Relaxed structures: Sc2Zr3Ti3P4

In Sc2Zr3Ti3P4, a fraction x of the Zr atoms was replaced by Mn. Every composition used one cell of 24 atoms with 6 of these sites, and the atoms and the lattice relaxed.

Sc2Zr3Ti3P4 (Pmm2), relaxed in r2SCAN:
{"group": "Pmm2", "cell": {"a": 3.756, "b": 3.763, "c": 14.523}, "sites": [["P", "1a", 0, 0, 0.1795], ["P", "1a", 0, 0, 0.4499], ["P", "1d", 0.5, 0.5, 0.6843], ["P", "1d", 0.5, 0.5, 0.959], ["Sc", "1a", 0, 0, 0.0011], ["Sc", "1d", 0.5, 0.5, 0.4966], ["Ti", "1c", 0.5, 0, 0.3119], ["Ti", "1c", 0.5, 0, 0.8199], ["Ti", "1d", 0.5, 0.5, 0.1402], ["Zr", "1a", 0, 0, 0.6384], ["Zr", "1b", 0, 0.5, 0.3133], ["Zr", "1b", 0, 0.5, 0.821]]}

Sc2Zr3Ti3P4 (Pmm2), relaxed in PBEsol:
{"group": "Pmm2", "cell": {"a": 3.713, "b": 3.723, "c": 14.384}, "sites": [["P", "1a", 0, 0, 0.1795], ["P", "1a", 0, 0, 0.4501], ["P", "1d", 0.5, 0.5, 0.6842], ["P", "1d", 0.5, 0.5, 0.9588], ["Sc", "1a", 0, 0, 0.0009], ["Sc", "1d", 0.5, 0.5, 0.4968], ["Ti", "1c", 0.5, 0, 0.3124], ["Ti", "1c", 0.5, 0, 0.82], ["Ti", "1d", 0.5, 0.5, 0.1396], ["Zr", "1a", 0, 0, 0.6383], ["Zr", "1b", 0, 0.5, 0.3136], ["Zr", "1b", 0, 0.5, 0.8209]]}

Sc2Zr3Ti3P4 (Pmm2), relaxed in HSE06:
{"group": "Pmm2", "cell": {"a": 3.743, "b": 3.751, "c": 14.471}, "sites": [["P", "1a", 0, 0, 0.1803], ["P", "1a", 0, 0, 0.4493], ["P", "1d", 0.5, 0.5, 0.6849], ["P", "1d", 0.5, 0.5, 0.9584], ["Sc", "1a", 0, 0, 0.0017], ["Sc", "1d", 0.5, 0.5, 0.4966], ["Ti", "1c", 0.5, 0, 0.3115], ["Ti", "1c", 0.5, 0, 0.82], ["Ti", "1d", 0.5, 0.5, 0.1401], ["Zr", "1a", 0, 0, 0.6383], ["Zr", "1b", 0, 0.5, 0.3131], ["Zr", "1b", 0, 0.5, 0.821]]}

Sc2Zr2Ti3MnP4 (Cmm2), spin-polarized, relaxed in PBEsol:
{"group": "Cmm2", "cell": {"a": 7.293, "b": 7.303, "c": 13.99}, "sites": [["Mn", "2a", 0, 0, 0.6867], ["Mn", "2b", 0, 0.5, 0.1793], ["P", "4d", 0.2347, 0, 0.8169], ["P", "4d", 0.2378, 0, 0.5545], ["P", "4e", 0, 0.2607, 0.3122], ["P", "4e", 0, 0.2609, 0.045], ["Sc", "4d", 0.2463, 0, 0.0005], ["Sc", "4e", 0, 0.2537, 0.5053], ["Ti", "4c", 0.25, 0.25, 0.1789], ["Ti", "4c", 0.25, 0.25, 0.6867], ["Ti", "4e", 0, 0.2542, 0.858], ["Zr", "2a", 0, 0, 0.1795], ["Zr", "2b", 0, 0.5, 0.688], ["Zr", "4d", 0.2462, 0, 0.36]]}

Sc2ZrTi3Mn2P4 (Cm), spin-polarized, relaxed in PBEsol:
{"group": "Cm", "cell": {"a": 7.044, "b": 7.399, "c": 13.627, "beta": 90.15}, "sites": [["Mn", "2a", 0.2481, 0, 0.6842], ["Mn", "2a", 0.2491, 0.5, 0.6844], ["Mn", "2a", 0.2618, 0, 0.1829], ["Mn", "2a", 0.4992, 0, 0.3598], ["P", "2a", 0.0002, 0.5, 0.8094], ["P", "2a", 0.4971, 0.5, 0.5597], ["P", "2a", 0.4985, 0.5, 0.8089], ["P", "2a", 0.4993, 0, 0.557], ["P", "4b", 0.2507, 0.2433, 0.0445], ["P", "4b", 0.2535, 0.2347, 0.3175], ["Sc", "2a", 0.0012, 0.5, 0.9982], ["Sc", "2a", 0.4999, 0.5, 0.9978], ["Sc", "4b", 0.2485, 0.2486, 0.5094], ["Ti", "4b", 0.0003, 0.2473, 0.183], ["Ti", "4b", 0.2496, 0.2486, 0.8506], ["Ti", "4b", 0.4989, 0.2484, 0.684], ["Zr", "2a", 0.2443, 0.5, 0.1844], ["Zr", "2a", 0.4978, 0.5, 0.3645]]}

Sc4ZrTi6Mn5P8 (Cmm2), spin-polarized, relaxed in PBEsol:
{"group": "Cmm2", "cell": {"a": 7.103, "b": 7.183, "c": 13.468}, "sites": [["Mn", "2a", 0, 0, 0.3528], ["Mn", "4d", 0.2313, 0, 0.1825], ["Mn", "4d", 0.25, 0, 0.6846], ["P", "2a", 0, 0, 0.5542], ["P", "2a", 0, 0, 0.8128], ["P", "2b", 0, 0.5, 0.5567], ["P", "2b", 0, 0.5, 0.8125], ["P", "4c", 0.25, 0.25, 0.052], ["P", "4c", 0.25, 0.25, 0.3109], ["Sc", "2a", 0, 0, 0.004], ["Sc", "2b", 0, 0.5, 0.0044], ["Sc", "4c", 0.25, 0.25, 0.5055], ["Ti", "4c", 0.25, 0.25, 0.8547], ["Ti", "4e", 0, 0.2487, 0.6843], ["Ti", "4e", 0, 0.2563, 0.1825], ["Zr", "2b", 0, 0.5, 0.3581]]}

Sc2Ti3Mn3P4 (Pmm2), spin-polarized, relaxed in r2SCAN (doubtful):
{"group": "Pmm2", "cell": {"a": 3.625, "b": 3.656, "c": 13.609}, "sites": [["Mn", "1a", 0, 0, 0.6439], ["Mn", "1b", 0, 0.5, 0.316], ["Mn", "1b", 0, 0.5, 0.8123], ["P", "1a", 0, 0, 0.1858], ["P", "1a", 0, 0, 0.4532], ["P", "1d", 0.5, 0.5, 0.6859], ["P", "1d", 0.5, 0.5, 0.9486], ["Sc", "1a", 0, 0, 0.9952], ["Sc", "1d", 0.5, 0.5, 0.499], ["Ti", "1c", 0.5, 0, 0.3188], ["Ti", "1c", 0.5, 0, 0.8131], ["Ti", "1d", 0.5, 0.5, 0.1434]]}

Sc2Ti3Mn3P4 (Pmm2), spin-polarized, relaxed in PBEsol:
{"group": "Pmm2", "cell": {"a": 3.537, "b": 3.571, "c": 13.287}, "sites": [["Mn", "1a", 0, 0, 0.6471], ["Mn", "1b", 0, 0.5, 0.3181], ["Mn", "1b", 0, 0.5, 0.8118], ["P", "1a", 0, 0, 0.1877], ["P", "1a", 0, 0, 0.4522], ["P", "1d", 0.5, 0.5, 0.6848], ["P", "1d", 0.5, 0.5, 0.9447], ["Sc", "1a", 0, 0, 0.9937], ["Sc", "1d", 0.5, 0.5, 0.4984], ["Ti", "1c", 0.5, 0, 0.3192], ["Ti", "1c", 0.5, 0, 0.8126], ["Ti", "1d", 0.5, 0.5, 0.145]]}
